Relaxed structures from a DFT study of the etch step (*O)3Si(OH) + HF(g) + NH3(g) → (*O)2SiF(OH) + *OH + NH3(g) (HF breaking the Si-O back bond, with NH3 as the proton's relay) on α-quartz SiO2(10-10) with 7.6 vicinal silanols per nm²

They can include metastable forms, forms that only their symmetry keeps from distorting, and reference structures, such as a clean host or a free molecule. Many lattices were held, and may come from another functional. Learned potentials proposed many of the starting structures, and made any amorphous part.

A slab (1 F, 21 H, 70 O and 30 Si atoms), relaxed in r2SCAN+rVV10 with the first 50 atoms held:
122
Lattice="11.1211 0 0 0.9374 11.7659 0 0 0 25" pbc="T T F"
O 2.27 1.44 6
O 9.13 3.794 6
O 4.869 6.147 6
O 11.729 8.5 6
O 7.468 10.853 6
H 9.507 0.821 6.15
H 1.326 1.627 6.058
H 5.245 3.174 6.15
H 8.186 3.98 6.058
H 0.985 5.527 6.15
H 3.925 6.333 6.058
H 7.845 7.88 6.15
H 10.785 8.686 6.058
H 3.584 10.234 6.15
H 6.524 11.04 6.058
O 10.154 1.363 6.607
O 5.893 3.716 6.607
O 1.633 6.069 6.607
O 8.493 8.422 6.607
O 4.232 10.776 6.607
Si 2.844 0.477 7.166
Si 9.704 2.83 7.166
Si 5.443 5.183 7.166
Si 1.182 7.536 7.166
Si 8.042 9.889 7.166
O 4.239 1.069 7.729
O 11.099 3.422 7.729
O 6.838 5.776 7.729
O 2.577 8.129 7.729
O 9.437 10.482 7.729
O 1.736 0.404 8.335
O 8.596 2.757 8.335
O 4.335 5.111 8.335
O 11.195 7.464 8.335
O 6.935 9.817 8.335
O 6.589 1.14 8.897
O 2.328 3.493 8.897
O 9.188 5.846 8.897
O 4.928 8.199 8.897
O 11.788 10.553 8.897
Si 5.005 1.33 9.123
Si 0.744 3.684 9.123
Si 7.604 6.037 9.123
Si 3.343 8.39 9.123
Si 10.203 10.743 9.123
Si 8.002 1.723 9.425
Si 3.741 4.076 9.425
Si 10.601 6.429 9.425
Si 6.34 8.782 9.425
Si 2.079 11.135 9.425
O 9.009 0.484 9.649
O 4.742 2.833 9.658
O 0.479 5.185 9.656
O 7.348 7.544 9.65
O 3.083 9.896 9.661
O 4.447 0.26 10.179
O 11.317 2.617 10.212
O 7.032 4.985 10.205
O 2.776 7.344 10.219
O 9.678 9.7 10.235
O 1.004 0.147 10.839
O 7.797 2.507 10.817
O 3.535 4.862 10.816
O 10.414 7.215 10.819
O 6.112 9.559 10.82
Si 0.597 1.621 11.414
Si 7.442 3.977 11.394
Si 3.192 6.329 11.407
Si 10.082 8.68 11.417
Si 5.77 11.034 11.394
H 3.638 11.126 11.966
O 8.759 4.565 12.125
O 4.519 6.913 12.128
O 7.087 11.576 12.149
O 1.906 2.196 12.17
O 11.4 9.226 12.194
O 10.439 1.45 12.377
O 6.183 3.85 12.394
O 1.951 6.186 12.427
O 8.807 8.566 12.397
O 4.498 11.026 12.397
O 11.102 4.637 13.335
O 6.867 7.012 13.323
O 4.261 2.331 13.407
O 9.439 11.674 13.387
Si 6.914 0.167 13.523
Si 9.523 4.903 13.507
Si 5.282 7.211 13.516
Si 2.671 2.539 13.557
Si 0.912 9.575 13.644
Si 9.946 0.601 13.674
Si 5.733 2.959 13.675
Si 1.423 5.308 13.689
Si 8.312 7.671 13.654
O 2.5 9.281 13.671
O 6.756 1.73 13.865
O 9.344 6.457 13.892
O 11.913 11.155 13.936
O 2.432 4.077 13.963
O 5.044 8.727 14.013
O 2.149 1.524 14.728
O 8.962 3.952 14.712
O 4.752 6.178 14.672
Si 3.757 9.435 14.687
O 7.274 10.995 14.731
O 11.352 8.671 14.814
H 6.317 11.016 14.913
O 10.062 1.521 14.991
H 1.229 1.598 15.028
H 9.634 2.405 14.985
O 5.926 3.833 15.02
H 8.024 4.011 14.97
H 5.476 4.707 15.037
O 1.455 6.194 15.03
O 8.403 8.561 15
H 10.404 8.745 15.03
H 7.959 9.439 15.002
H 3.761 11.714 15.012
H 3.936 6.394 15.149
H 0.989 7.052 15.065
O 4.208 10.871 15.238
F 3.381 8.532 15.944

A slab (1 F, 21 H, 70 O and 30 Si atoms), relaxed in r2SCAN+rVV10 with the first 50 atoms held:
122
Lattice="11.1211 0 0 0.9374 11.7659 0 0 0 25" pbc="T T F"
O 2.27 1.44 6
O 9.13 3.794 6
O 4.869 6.147 6
O 11.729 8.5 6
O 7.468 10.853 6
H 9.507 0.821 6.15
H 1.326 1.627 6.058
H 5.245 3.174 6.15
H 8.186 3.98 6.058
H 0.985 5.527 6.15
H 3.925 6.333 6.058
H 7.845 7.88 6.15
H 10.785 8.686 6.058
H 3.584 10.234 6.15
H 6.524 11.04 6.058
O 10.154 1.363 6.607
O 5.893 3.716 6.607
O 1.633 6.069 6.607
O 8.493 8.422 6.607
O 4.232 10.776 6.607
Si 2.844 0.477 7.166
Si 9.704 2.83 7.166
Si 5.443 5.183 7.166
Si 1.182 7.536 7.166
Si 8.042 9.889 7.166
O 4.239 1.069 7.729
O 11.099 3.422 7.729
O 6.838 5.776 7.729
O 2.577 8.129 7.729
O 9.437 10.482 7.729
O 1.736 0.404 8.335
O 8.596 2.757 8.335
O 4.335 5.111 8.335
O 11.195 7.464 8.335
O 6.935 9.817 8.335
O 6.589 1.14 8.897
O 2.328 3.493 8.897
O 9.188 5.846 8.897
O 4.928 8.199 8.897
O 11.788 10.553 8.897
Si 5.005 1.33 9.123
Si 0.744 3.684 9.123
Si 7.604 6.037 9.123
Si 3.343 8.39 9.123
Si 10.203 10.743 9.123
Si 8.002 1.723 9.425
Si 3.741 4.076 9.425
Si 10.601 6.429 9.425
Si 6.34 8.782 9.425
Si 2.079 11.135 9.425
O 3.08 9.894 9.65
O 9.006 0.483 9.654
O 4.741 2.833 9.662
O 0.484 5.19 9.65
O 7.348 7.543 9.651
O 4.461 0.25 10.171
O 11.313 2.643 10.23
O 7.03 4.99 10.213
O 2.776 7.342 10.219
O 9.669 9.701 10.24
O 0.947 0.16 10.813
O 7.793 2.508 10.818
O 3.549 4.87 10.818
O 10.402 7.211 10.821
O 6.123 9.556 10.822
Si 0.617 1.622 11.407
Si 7.419 3.97 11.396
Si 3.16 6.325 11.408
Si 10.045 8.669 11.42
Si 5.829 11.046 11.383
O 7.209 11.597 12.048
O 1.932 2.212 12.152
O 8.719 4.549 12.165
O 4.437 6.924 12.209
O 11.34 9.209 12.236
O 10.489 1.477 12.421
O 6.142 3.835 12.38
O 1.881 6.155 12.379
O 8.756 8.526 12.386
O 4.576 11.064 12.38
H 4.655 11.141 13.344
O 11.064 4.639 13.389
O 6.794 7.033 13.384
O 9.498 11.686 13.393
Si 6.974 0.178 13.453
O 4.248 2.313 13.48
Si 9.48 4.883 13.546
Si 2.653 2.55 13.557
Si 5.208 7.184 13.596
Si 10.006 0.6 13.694
Si 5.731 2.947 13.674
Si 1.394 5.311 13.673
Si 8.264 7.661 13.664
Si 0.846 9.541 13.687
O 6.767 1.724 13.831
O 2.412 9.142 13.773
O 2.426 4.097 13.949
O 9.274 6.435 13.927
O 11.948 11.132 13.96
O 4.939 8.667 14.183
O 7.303 10.989 14.642
O 2.071 1.568 14.738
O 8.942 3.919 14.75
O 4.716 6.107 14.731
Si 3.642 9.41 14.778
O 11.248 8.676 14.861
H 6.379 11.094 14.911
O 10.123 1.51 15.024
H 1.139 1.675 14.998
H 9.677 2.387 15.02
O 5.972 3.808 15.022
H 7.998 3.949 14.994
O 1.492 6.225 14.999
O 8.387 8.571 14.998
H 10.29 8.736 15.044
H 7.958 9.455 14.977
O 4.151 10.937 14.996
H 3.58 11.742 15.026
H 5.508 4.674 15.065
H 3.81 6.171 15.072
H 0.977 7.054 15.066
F 3.267 8.783 16.179

A slab (1 F, 21 H, 70 O and 30 Si atoms), relaxed in r2SCAN+rVV10 with the first 50 atoms held:
122
Lattice="11.1211 0 0 0.9374 11.7659 0 0 0 25" pbc="T T F"
O 2.27 1.44 6
O 9.13 3.794 6
O 4.869 6.147 6
O 11.729 8.5 6
O 7.468 10.853 6
H 9.507 0.821 6.15
H 1.326 1.627 6.058
H 5.245 3.174 6.15
H 8.186 3.98 6.058
H 0.985 5.527 6.15
H 3.925 6.333 6.058
H 7.845 7.88 6.15
H 10.785 8.686 6.058
H 3.584 10.234 6.15
H 6.524 11.04 6.058
O 10.154 1.363 6.607
O 5.893 3.716 6.607
O 1.633 6.069 6.607
O 8.493 8.422 6.607
O 4.232 10.776 6.607
Si 2.844 0.477 7.166
Si 9.704 2.83 7.166
Si 5.443 5.183 7.166
Si 1.182 7.536 7.166
Si 8.042 9.889 7.166
O 4.239 1.069 7.729
O 11.099 3.422 7.729
O 6.838 5.776 7.729
O 2.577 8.129 7.729
O 9.437 10.482 7.729
O 1.736 0.404 8.335
O 8.596 2.757 8.335
O 4.335 5.111 8.335
O 11.195 7.464 8.335
O 6.935 9.817 8.335
O 6.589 1.14 8.897
O 2.328 3.493 8.897
O 9.188 5.846 8.897
O 4.928 8.199 8.897
O 11.788 10.553 8.897
Si 5.005 1.33 9.123
Si 0.744 3.684 9.123
Si 7.604 6.037 9.123
Si 3.343 8.39 9.123
Si 10.203 10.743 9.123
Si 8.002 1.723 9.425
Si 3.741 4.076 9.425
Si 10.601 6.429 9.425
Si 6.34 8.782 9.425
Si 2.079 11.135 9.425
O 9.007 0.483 9.651
O 4.744 2.833 9.658
O 0.483 5.189 9.65
O 7.348 7.544 9.656
O 3.08 9.893 9.667
O 4.418 0.255 10.168
O 0.221 2.63 10.236
O 7.023 4.98 10.193
O 2.803 7.348 10.241
O 9.659 9.689 10.211
O 0.989 0.155 10.834
O 7.803 2.508 10.816
O 3.546 4.858 10.818
O 10.417 7.215 10.819
O 6.089 9.555 10.819
Si 0.666 1.639 11.435
Si 7.485 3.99 11.376
Si 3.226 6.322 11.418
Si 10.099 8.691 11.393
Si 5.825 11.054 11.369
O 8.83 4.596 12.035
O 7.208 11.619 11.971
O 2.01 2.197 12.143
O 4.568 6.878 12.139
O 11.43 9.252 12.128
H 3.801 10.85 12.266
O 6.284 3.9 12.443
O 8.862 8.603 12.417
O 10.555 1.517 12.469
O 2.006 6.188 12.464
O 4.7 11.07 12.542
O 9.547 11.616 13.21
O 11.142 4.602 13.263
O 6.932 7.06 13.27
Si 7.036 0.14 13.36
O 4.35 2.385 13.357
Si 9.568 4.88 13.441
Si 5.352 7.154 13.516
Si 2.75 2.527 13.558
Si 8.384 7.665 13.642
O 2.459 9.151 13.637
Si 0.889 9.566 13.603
Si 9.997 0.591 13.681
Si 5.834 2.929 13.666
Si 1.443 5.264 13.676
O 6.843 1.678 13.78
O 9.403 6.437 13.851
O 11.976 11.139 13.929
O 2.464 4.065 13.99
O 4.995 8.629 14.106
O 7.365 10.905 14.513
O 8.98 3.933 14.627
H 6.402 10.837 14.556
O 2.194 1.597 14.749
O 4.897 6.077 14.665
H 2.387 0.656 14.796
O 11.279 8.67 14.751
Si 3.588 9.046 14.785
H 8.044 3.993 14.897
H 0.668 6.952 14.922
O 9.817 1.394 15.047
H 9.541 2.329 15.005
O 1.298 6.203 15.001
O 8.464 8.524 15.014
H 10.341 8.797 14.998
H 8.05 9.417 14.97
O 6.064 3.735 15.053
H 5.62 4.61 15.077
H 4.388 6.482 15.389
F 3.829 10.469 15.441
H 2.459 7.361 15.749
O 3.211 7.967 15.928

A slab (1 F, 21 H, 70 O and 30 Si atoms), relaxed in r2SCAN+rVV10 with the first 50 atoms held:
122
Lattice="11.1211 0 0 0.9374 11.7659 0 0 0 25" pbc="T T F"
O 2.27 1.44 6
O 9.13 3.794 6
O 4.869 6.147 6
O 11.729 8.5 6
O 7.468 10.853 6
H 9.507 0.821 6.15
H 1.326 1.627 6.058
H 5.245 3.174 6.15
H 8.186 3.98 6.058
H 0.985 5.527 6.15
H 3.925 6.333 6.058
H 7.845 7.88 6.15
H 10.785 8.686 6.058
H 3.584 10.234 6.15
H 6.524 11.04 6.058
O 10.154 1.363 6.607
O 5.893 3.716 6.607
O 1.633 6.069 6.607
O 8.493 8.422 6.607
O 4.232 10.776 6.607
Si 2.844 0.477 7.166
Si 9.704 2.83 7.166
Si 5.443 5.183 7.166
Si 1.182 7.536 7.166
Si 8.042 9.889 7.166
O 4.239 1.069 7.729
O 11.099 3.422 7.729
O 6.838 5.776 7.729
O 2.577 8.129 7.729
O 9.437 10.482 7.729
O 1.736 0.404 8.335
O 8.596 2.757 8.335
O 4.335 5.111 8.335
O 11.195 7.464 8.335
O 6.935 9.817 8.335
O 6.589 1.14 8.897
O 2.328 3.493 8.897
O 9.188 5.846 8.897
O 4.928 8.199 8.897
O 11.788 10.553 8.897
Si 5.005 1.33 9.123
Si 0.744 3.684 9.123
Si 7.604 6.037 9.123
Si 3.343 8.39 9.123
Si 10.203 10.743 9.123
Si 8.002 1.723 9.425
Si 3.741 4.076 9.425
Si 10.601 6.429 9.425
Si 6.34 8.782 9.425
Si 2.079 11.135 9.425
O 9.009 0.483 9.651
O 4.745 2.835 9.653
O 0.481 5.187 9.654
O 7.348 7.544 9.655
O 3.082 9.896 9.662
O 4.467 0.27 10.207
O 0.218 2.62 10.223
O 7.026 4.977 10.189
O 2.789 7.347 10.233
O 9.655 9.687 10.205
O 1.011 0.156 10.841
O 7.793 2.503 10.819
O 3.537 4.857 10.816
O 10.404 7.212 10.819
O 6.077 9.549 10.819
Si 0.698 1.654 11.426
Si 7.485 3.991 11.375
Si 3.214 6.323 11.409
Si 10.09 8.69 11.39
Si 5.741 11.017 11.418
O 8.833 4.584 12.037
H 3.61 11.084 12
O 2.055 2.23 12.09
O 4.561 6.876 12.116
O 11.423 9.243 12.124
O 7.066 11.478 12.205
O 6.278 3.919 12.436
O 8.855 8.611 12.418
O 4.474 11.02 12.43
O 10.623 1.554 12.498
O 1.999 6.186 12.461
O 9.543 11.697 13.024
O 6.919 7.049 13.231
O 11.139 4.614 13.273
Si 7.06 0.171 13.419
O 4.356 2.393 13.36
Si 9.564 4.885 13.444
Si 2.754 2.532 13.534
Si 5.342 7.173 13.488
Si 9.976 0.594 13.631
Si 8.359 7.663 13.627
O 2.428 9.137 13.648
Si 0.867 9.552 13.605
Si 5.83 2.96 13.664
Si 1.444 5.27 13.681
O 6.853 1.721 13.786
O 9.381 6.439 13.848
O 11.913 11.123 13.93
O 2.456 4.059 13.988
O 4.997 8.658 14.047
O 8.977 3.939 14.634
H 2.436 0.637 14.733
O 2.172 1.563 14.68
O 4.886 6.112 14.654
O 11.249 8.652 14.749
Si 3.608 9.096 14.743
O 7.59 11.049 14.747
H 8.042 4.018 14.903
H 0.689 6.96 14.932
O 9.694 1.356 15.009
H 9.472 2.308 14.97
O 1.317 6.209 15.006
O 8.406 8.517 15.003
H 10.312 8.776 14.991
H 8.02 9.423 14.972
O 6.048 3.771 15.05
H 5.605 4.649 15.067
H 4.386 6.54 15.374
F 3.818 10.522 15.394
H 7.598 11.535 15.577
H 2.501 7.434 15.766
O 3.267 8.023 15.916

A slab (1 F, 21 H, 70 O and 30 Si atoms), relaxed in r2SCAN+rVV10 with the first 50 atoms held:
122
Lattice="11.1211 0 0 0.9374 11.7659 0 0 0 25" pbc="T T F"
O 2.27 1.44 6
O 9.13 3.794 6
O 4.869 6.147 6
O 11.729 8.5 6
O 7.468 10.853 6
H 1.326 1.627 6.058
H 8.186 3.98 6.058
H 3.925 6.333 6.058
H 10.785 8.686 6.058
H 6.524 11.04 6.058
H 9.506 0.821 6.15
H 5.246 3.174 6.15
H 0.985 5.527 6.15
H 7.845 7.88 6.15
H 3.584 10.234 6.15
O 10.154 1.363 6.607
O 5.894 3.716 6.607
O 1.632 6.069 6.607
O 8.493 8.422 6.607
O 4.232 10.776 6.607
Si 2.844 0.477 7.166
Si 9.704 2.83 7.166
Si 5.443 5.183 7.166
Si 1.182 7.536 7.166
Si 8.042 9.89 7.166
O 4.239 1.069 7.729
O 11.099 3.422 7.729
O 6.838 5.776 7.729
O 2.577 8.129 7.729
O 9.437 10.482 7.729
O 1.736 0.404 8.334
O 8.596 2.757 8.334
O 4.335 5.11 8.334
O 11.196 7.464 8.334
O 6.935 9.817 8.334
O 6.589 1.14 8.897
O 2.328 3.493 8.897
O 9.188 5.846 8.897
O 4.928 8.199 8.897
O 11.788 10.552 8.897
Si 5.005 1.33 9.123
Si 0.744 3.684 9.123
Si 7.604 6.037 9.123
Si 3.343 8.39 9.123
Si 10.203 10.743 9.123
Si 8.002 1.723 9.425
Si 3.741 4.076 9.425
Si 10.601 6.429 9.425
Si 6.34 8.782 9.425
Si 2.079 11.135 9.425
O 9.008 0.483 9.652
O 4.742 2.833 9.658
O 0.482 5.189 9.651
O 7.35 7.545 9.654
O 3.08 9.894 9.661
O 4.44 0.262 10.191
O 0.217 2.631 10.231
O 7.002 4.982 10.185
O 2.789 7.346 10.231
O 9.67 9.691 10.221
O 1.008 0.162 10.831
O 7.793 2.512 10.812
O 3.532 4.859 10.817
O 10.415 7.21 10.821
O 6.101 9.554 10.82
Si 0.644 1.634 11.428
Si 7.422 3.982 11.375
Si 3.2 6.324 11.413
Si 10.106 8.686 11.4
Si 5.889 11.058 11.375
O 7.313 11.591 11.93
O 8.733 4.603 12.083
O 4.529 6.887 12.147
O 11.437 9.239 12.142
O 1.947 2.208 12.2
O 10.488 1.477 12.403
O 6.182 3.86 12.396
O 1.962 6.194 12.442
O 8.872 8.596 12.427
H 3.9 11.08 12.421
O 4.845 11.097 12.615
O 11.08 4.614 13.23
O 6.902 7.08 13.235
Si 7.008 0.141 13.382
O 9.533 11.649 13.394
O 4.271 2.412 13.472
Si 9.509 4.88 13.465
Si 5.327 7.152 13.519
Si 2.67 2.555 13.622
Si 8.349 7.672 13.645
Si 0.884 9.559 13.623
Si 10.03 0.596 13.685
Si 5.778 2.937 13.673
Si 1.369 5.294 13.654
O 2.43 9.1 13.718
O 6.78 1.68 13.767
O 9.344 6.43 13.897
O 12.004 11.142 13.901
O 2.386 4.105 14.014
O 4.962 8.603 14.151
H 6.299 10.844 14.464
O 7.265 10.91 14.492
O 8.976 3.902 14.653
O 4.907 6.044 14.651
O 2.19 1.54 14.776
O 11.212 8.712 14.769
H 8.031 3.925 14.915
H 0.576 6.995 14.903
Si 3.557 8.97 14.87
O 10.118 1.485 15.023
H 9.699 2.373 15.001
O 6.113 3.761 15.03
O 1.189 6.231 14.975
O 8.399 8.546 15.009
H 10.27 8.855 14.988
H 7.955 9.424 14.961
H 1.277 1.545 15.09
H 5.679 4.644 15.061
H 4.353 6.429 15.359
F 3.778 10.33 15.623
H 2.411 7.236 15.73
O 3.194 7.796 15.929

A slab (1 F, 21 H, 70 O and 30 Si atoms), relaxed in r2SCAN+rVV10 with the first 50 atoms held:
122
Lattice="11.1211 0 0 0.9374 11.7659 0 0 0 25" pbc="T T F"
O 2.27 1.44 6
O 9.13 3.794 6
O 4.869 6.147 6
O 11.729 8.5 6
O 7.468 10.853 6
H 9.507 0.821 6.15
H 1.326 1.627 6.058
H 5.245 3.174 6.15
H 8.186 3.98 6.058
H 0.985 5.527 6.15
H 3.925 6.333 6.058
H 7.845 7.88 6.15
H 10.785 8.686 6.058
H 3.584 10.234 6.15
H 6.524 11.04 6.058
O 10.154 1.363 6.607
O 5.893 3.716 6.607
O 1.633 6.069 6.607
O 8.493 8.422 6.607
O 4.232 10.776 6.607
Si 2.844 0.477 7.166
Si 9.704 2.83 7.166
Si 5.443 5.183 7.166
Si 1.182 7.536 7.166
Si 8.042 9.889 7.166
O 4.239 1.069 7.729
O 11.099 3.422 7.729
O 6.838 5.776 7.729
O 2.577 8.129 7.729
O 9.437 10.482 7.729
O 1.736 0.404 8.335
O 8.596 2.757 8.335
O 4.335 5.111 8.335
O 11.195 7.464 8.335
O 6.935 9.817 8.335
O 6.589 1.14 8.897
O 2.328 3.493 8.897
O 9.188 5.846 8.897
O 4.928 8.199 8.897
O 11.788 10.553 8.897
Si 5.005 1.33 9.123
Si 0.744 3.684 9.123
Si 7.604 6.037 9.123
Si 3.343 8.39 9.123
Si 10.203 10.743 9.123
Si 8.002 1.723 9.425
Si 3.741 4.076 9.425
Si 10.601 6.429 9.425
Si 6.34 8.782 9.425
Si 2.079 11.135 9.425
O 9.013 0.487 9.642
O 4.743 2.835 9.648
O 3.089 9.899 9.643
O 0.48 5.187 9.653
O 7.342 7.542 9.655
O 0.245 2.629 10.24
O 7.045 4.989 10.215
O 2.757 7.345 10.201
O 9.586 9.685 10.181
O 4.51 0.303 10.277
O 0.993 0.157 10.821
O 7.78 2.496 10.816
O 3.583 4.896 10.809
O 10.349 7.203 10.811
O 6.128 9.574 10.821
Si 0.85 1.663 11.383
Si 7.463 3.972 11.389
Si 3.152 6.344 11.401
Si 9.91 8.651 11.374
Si 5.922 11.053 11.436
O 2.272 2.231 11.928
O 8.806 4.5 12.113
O 7.305 11.521 12.141
O 4.39 7 12.213
O 11.141 9.242 12.211
O 1.851 6.13 12.328
O 8.607 8.478 12.317
O 6.217 3.859 12.405
O 10.989 1.648 12.644
O 4.788 11.008 12.6
O 8.829 0.314 12.754
Si 7.329 0.294 13.316
Si 2.786 2.559 13.434
O 11.097 4.63 13.421
O 6.732 6.93 13.389
O 4.371 2.309 13.491
Si 9.51 4.86 13.521
Si 10.174 0.643 13.608
Si 1.435 5.293 13.645
Si 5.168 7.281 13.594
Si 8.189 7.599 13.617
O 2.203 8.824 13.575
Si 11.834 9.442 13.646
Si 5.83 2.962 13.695
O 6.87 1.74 13.856
O 2.49 4.084 13.853
O 9.246 6.409 13.86
O 11.886 11.037 13.945
O 5.099 8.83 14.069
Si 4.8 10.401 14.095
H 2.708 9.292 14.267
O 2.098 1.563 14.545
O 8.412 11.097 14.643
O 8.954 3.907 14.723
O 4.615 6.305 14.779
O 11.121 8.601 14.845
H 8.234 9.492 14.804
H 1.24 1.842 14.895
O 8.283 8.517 14.944
O 3.464 10.658 14.948
F 5.933 11.153 14.917
H 3.103 11.566 14.882
O 9.985 1.397 15.023
H 9.596 2.296 14.999
O 6.013 3.866 15.029
H 8.025 4.001 15.003
O 1.571 6.188 14.985
H 3.672 6.349 15.018
H 1.052 7.015 15.037
H 5.518 4.71 15.064
H 10.172 8.643 15.058
H 7.84 11.362 15.371
